Relaxed crystal structures

KOCN (Ima2), relaxed in r2SCAN:
{"group": "Ima2", "cell": {"a": 6.936, "b": 6.031, "c": 6.094}, "sites": [["K", "4a", 0, 0, 0], ["C", "4b", 0.25, 0.0028, 0.4947], ["O", "4b", 0.25, 0.6395, 0.1366], ["N", "4b", 0.25, 0.1404, 0.3555]]}

KLi(NO3)2 (P-4), relaxed in r2SCAN:
{"group": "P-4", "cell": {"a": 5.36, "c": 5.026}, "sites": [["Li", "1a", 0, 0, 0], ["K", "1d", 0.5, 0.5, 0.5], ["N", "2g", 0.5, 0, -0.0024], ["O", "2g", 0.5, 0, 0.7513], ["O", "4h", 0.3334, 0.1143, 0.1253]]}

KCO2(NO3) (P1), relaxed in r2SCAN:
{"group": "P1", "cell": {"a": 5.268, "b": 4.755, "c": 5.295, "alpha": 79.28, "beta": 95.13, "gamma": 86.78}, "sites": [["K", "1a", 0, 0, 0], ["N", "1a", 0.4849, 0.5749, -0.0103], ["O", "1a", 0.28, 0.4608, 0.0314], ["O", "1a", 0.5265, 0.8032, 0.0692], ["O", "1a", 0.6445, 0.4688, 0.8672], ["C", "1a", 0.4921, 0.062, 0.4964], ["O", "1a", 0.2818, 1.0156, 0.5269], ["O", "1a", 0.7027, 0.1078, 0.4679]]}

KCO2(NO3) (Pm), relaxed in r2SCAN:
{"group": "Pm", "cell": {"a": 4.862, "b": 5.355, "c": 5.217, "beta": 93.52}, "sites": [["K", "1a", 0, 0, 0], ["N", "1b", 0.5942, 0.5, 1.0084], ["O", "1b", 0.8506, 0.5, 0.9792], ["O", "2c", 0.4713, 0.2964, 0.0236], ["C", "1b", 0.0648, 0.5, 0.4966], ["O", "2c", 0.0651, 0.2832, 0.4969]]}

KCO2(NO3) (Cm), relaxed in r2SCAN:
{"group": "Cm", "cell": {"a": 10.986, "b": 5.37, "c": 4.533, "beta": 110.95}, "sites": [["K", "2a", 0, 0, 0], ["C", "2a", 0.3227, 0, 0.5747], ["N", "2a", 0.6265, 0, 0.5755], ["O", "2a", 0.2636, 0, 0.3059], ["O", "2a", 0.3832, 0, 0.8438], ["O", "2a", 0.7457, 0, 0.6233], ["O", "4b", 0.0666, 0.2973, 0.5507]]}

KNO3 (P63mc), relaxed in r2SCAN:
{"group": "P6_3mc", "cell": {"a": 5.409, "c": 6.148}, "sites": [["K", "2b", "1/3", "2/3", 0.34], ["N", "2a", 0, 0, -0.0013], ["O", "6c", 0.1339, -0.1339, -0.0026]]}

KNO3 (C2/c), relaxed in r2SCAN:
{"group": "C2/c", "cell": {"a": 5.669, "b": 9.459, "c": 6.054, "beta": 106.25}, "sites": [["K", "4e", 0, 0.6581, 0.25], ["N", "4e", 0, 0.0005, 0.25], ["O", "4e", 0, 0.1326, 0.25], ["O", "8f", 0.1988, 0.9336, 0.3183]]}

KNO3 (C2/m), relaxed in r2SCAN:
{"group": "C2/m", "cell": {"a": 10.05, "b": 5.363, "c": 6.135, "beta": 109.5}, "sites": [["K", "4i", 0.6784, 0, 0.2166], ["N", "4i", 0.0023, 0, 0.2435], ["O", "4i", 0.1347, 0, 0.3298], ["O", "8j", 0.9366, 0.2026, 0.2005]]}

KNO3 (P63/mmc), relaxed in r2SCAN:
{"group": "P6_3/mmc", "cell": {"a": 5.545, "c": 5.793}, "sites": [["K", "2d", "1/3", "2/3", 0.75], ["N", "2b", 0, 0, 0.25], ["O", "6h", 0.1307, 0.2614, 0.25]]}

KNO3 (P6322), relaxed in r2SCAN:
{"group": "P6_322", "cell": {"a": 5.556, "c": 6.488}, "sites": [["K", "2c", "1/3", "2/3", 0.25], ["N", "2a", 0, 0, 0], ["O", "6g", 0.2255, 0, 0]]}

KCO2(NO3) (P1), relaxed in r2SCAN:
{"group": "P1", "cell": {"a": 5.488, "b": 5.176, "c": 4.743, "alpha": 80.79, "beta": 90.03, "gamma": 74.25}, "sites": [["K", "1a", 0, 0, 0], ["N", "1a", 0.4114, 0.3408, 1.0407], ["O", "1a", 0.4748, 0.1105, 0.9622], ["O", "1a", 0.1837, 0.4459, 0.082], ["O", "1a", 0.5775, 0.458, 0.0774], ["C", "1a", 0.5378, 0.7984, 0.5227], ["O", "1a", 0.3223, 0.8164, 0.5253], ["O", "1a", 0.7529, 0.7823, 0.5215]]}

KCO2(NO3) (Amm2), relaxed in PBEsol:
{"group": "Amm2", "cell": {"a": 5.314, "b": 5.533, "c": 9.854}, "sites": [["K", "2a", 0, 0, 0], ["C", "2b", 0.5, 0, 0.446], ["N", "2a", 0, 0, 0.673], ["O", "2a", 0, 0, 0.5444], ["O", "4d", 0, 0.197, 0.7358], ["O", "4e", 0.5, 0.211, 0.4457]]}
